Relaxed point defects in YCo2Al3Si2O12 (I41/acd)

Each is one defect in a periodic cell, named by the atoms that it adds and removes. Nearby atoms may have rearranged, and its site needn't be the most stable one. Unless it was free, the lattice is the bulk crystal's, which may come from another functional.

One O vacancy (Al12Co8O47Si8Y4), relaxed in r2SCAN+U:
79
Lattice="5.7645 5.7645 -5.9852 5.7645 5.7645 5.9852 5.7645 -5.7645 5.9852" pbc="T T T"
Al 5.755 5.754 -5.972
O 6.947 3.505 -3.338
Al 8.643 2.885 -2.976
Co 7.254 5.77 -2.917
O 9.089 4.648 -2.468
O 5.379 5.207 -1.85
Y 5.781 2.885 -1.492
O 9.212 8.212 -1.175
O 8.099 2.503 -1.135
O 3.44 3.256 -1.147
O 7.536 6.164 -0.595
O 10.878 4.051 -0.33
Si 8.525 1.349 0.031
Co 2.821 1.395 0.042
Al 11.5 5.751 0.01
Si 8.643 7.22 -0.009
Co 8.603 4.296 0.086
O 5.225 1.685 0.343
O 6.373 4.072 0.359
O 10.895 9.825 0.358
O 1.745 -0.435 0.586
O 9.755 6.19 0.624
O 9.168 2.442 1.158
Al 5.788 2.872 1.509
Y 11.5 2.862 1.504
Al 11.532 8.647 1.499
O 5.439 -0.523 1.827
O 11.123 0.55 1.846
O 11.909 5.204 1.836
O 9.037 -1.11 2.409
O 3.323 1.127 2.359
O 8.205 4.616 2.392
O 4.592 3.497 2.639
O 10.344 8.031 2.645
O 6.945 2.217 2.666
Co 10.035 5.802 2.877
Si 4.355 0.009 2.955
Si 10.095 0 2.998
Al 2.892 2.885 2.99
Al 8.645 2.851 3.004
Si 7.183 5.75 2.982
Si 12.953 5.76 2.979
Al 8.642 8.629 2.997
Co 7.244 -0.058 3.222
O 12.72 2.258 3.339
O 6.94 -2.278 3.371
O 10.346 3.498 3.35
O 13.987 4.642 3.544
O 9.072 1.105 3.621
O 8.228 6.864 3.555
O 5.365 0.533 4.148
O 6.151 5.206 4.141
O 11.91 6.311 4.126
Al 5.738 -2.897 4.509
Y 5.745 2.88 4.492
Al 11.559 2.91 4.494
O 8.077 3.267 4.841
O 7.498 -0.449 5.381
O 9.745 5.342 5.422
O 15.529 6.182 5.367
O 6.387 -4.078 5.646
O 10.956 1.727 5.646
O 12.194 4.115 5.652
Al 11.47 5.757 5.937
Si 8.644 -1.463 5.974
Al 11.523 0.01 5.995
Si 8.63 4.299 5.988
Co 8.626 1.406 6.062
Co 14.386 4.491 6.118
O 6.379 1.686 6.337
O 9.745 -0.4 6.526
O 8.084 -2.495 7.121
O 13.854 2.5 7.125
O 9.204 3.26 7.127
Y 11.535 2.888 7.491
O 11.918 0.558 7.828
O 8.211 1.129 8.383
Co 10.038 0.037 9.126
O 10.343 2.248 9.325
